Relaxed structures: Pm-3m TlCl(100) on P4/nmm WO3(001)

2 cells of TlCl(100) on 1 of WO3(001), with [01-1] along [100]; the film is strained by −1.2% and −1.2% in the plane and +1.1% along its normal. The learned potential PET-MAD placed the film on the substrate, for up to three pairs of terminations. DFT then relaxed up to 6 Å on each side of the interface, with the rest of the substrate held and the rest of the film rigid, and the same atoms of each slab alone.

The interface (10 Cl, 36 O, 10 Tl and 12 W atoms), relaxed in r2SCAN+rVV10:
68
Lattice="5.3025 0 0 0 5.3025 0 0 0 57.6" pbc="T T F"
O 0 2.65 7.165
W 0.006 2.653 8.85
O 1.351 1.299 9.124
O 3.949 1.298 9.126
O 1.346 4.006 9.114
O 3.942 3.998 9.114
W 2.656 0.001 9.54
O 5.3 2.655 11.172
O 2.653 5.3 11.258
W 0 2.651 12.927
O 1.326 1.326 13.184
O 3.977 1.326 13.184
O 1.326 3.977 13.184
O 3.977 3.977 13.184
W 2.651 0 13.44
O 0 2.651 15.094
O 2.651 0 15.193
W 0 2.651 16.847
O 1.326 1.326 17.104
O 3.977 1.326 17.104
O 1.326 3.977 17.104
O 3.977 3.977 17.104
W 2.651 0 17.36
O 0 2.651 19.015
O 2.651 0 19.114
W 0 2.651 20.767
O 1.326 1.326 21.024
O 3.977 1.326 21.024
O 1.326 3.977 21.024
O 3.977 3.977 21.024
W 2.651 0 21.281
O 0 2.651 22.935
O 2.651 0 23.034
W 0 2.651 24.688
O 1.326 1.326 24.945
O 3.977 1.326 24.945
O 1.326 3.977 24.945
O 3.977 3.977 24.945
W 2.651 0 25.231
O 0.002 2.652 26.88
O 2.65 0 26.974
W 0 2.652 28.607
O 1.304 1.349 29.007
O 3.998 1.344 29.003
O 1.299 3.958 29.009
O 3.993 3.952 29.005
W 2.651 0 29.291
O 2.655 0.002 30.982
Tl 5.257 2.634 31.937
Cl 2.626 2.644 33.348
Cl 5.282 5.293 33.348
Tl 2.63 5.295 34.974
Tl 5.283 2.645 35.584
Cl 2.629 2.644 37.27
Cl 5.28 5.296 37.27
Tl 5.28 2.644 39.182
Tl 2.629 5.296 39.182
Cl 2.629 2.644 41.101
Cl 5.28 5.296 41.101
Tl 5.28 2.644 43.02
Tl 2.629 5.296 43.02
Cl 2.629 2.644 44.939
Cl 5.28 5.296 44.939
Tl 2.624 5.292 46.638
Tl 5.276 2.642 47.158
Cl 2.624 2.641 48.871
Cl 5.276 5.302 48.869
Tl 2.625 5.289 50.389

The strained slab of Pm-3m TlCl(100) alone (10 Cl and 10 Tl atoms), relaxed in r2SCAN+rVV10:
20
Lattice="5.3025 0 0 0 5.3025 0 0 0 32" pbc="T T F"
Tl 5.276 2.643 6.75
Cl 2.625 2.646 8.232
Cl 5.276 5.297 8.232
Tl 2.625 5.296 9.931
Tl 5.276 2.645 10.456
Cl 2.627 2.645 12.166
Cl 5.279 5.297 12.166
Tl 5.28 2.645 14.096
Tl 2.629 5.296 14.096
Cl 2.629 2.645 16.015
Cl 5.28 5.296 16.015
Tl 5.28 2.645 17.934
Tl 2.629 5.296 17.934
Cl 2.629 2.645 19.853
Cl 5.28 5.296 19.853
Tl 2.624 5.292 21.552
Tl 5.276 2.642 22.073
Cl 2.624 2.641 23.785
Cl 5.276 5.302 23.783
Tl 2.626 5.289 25.303
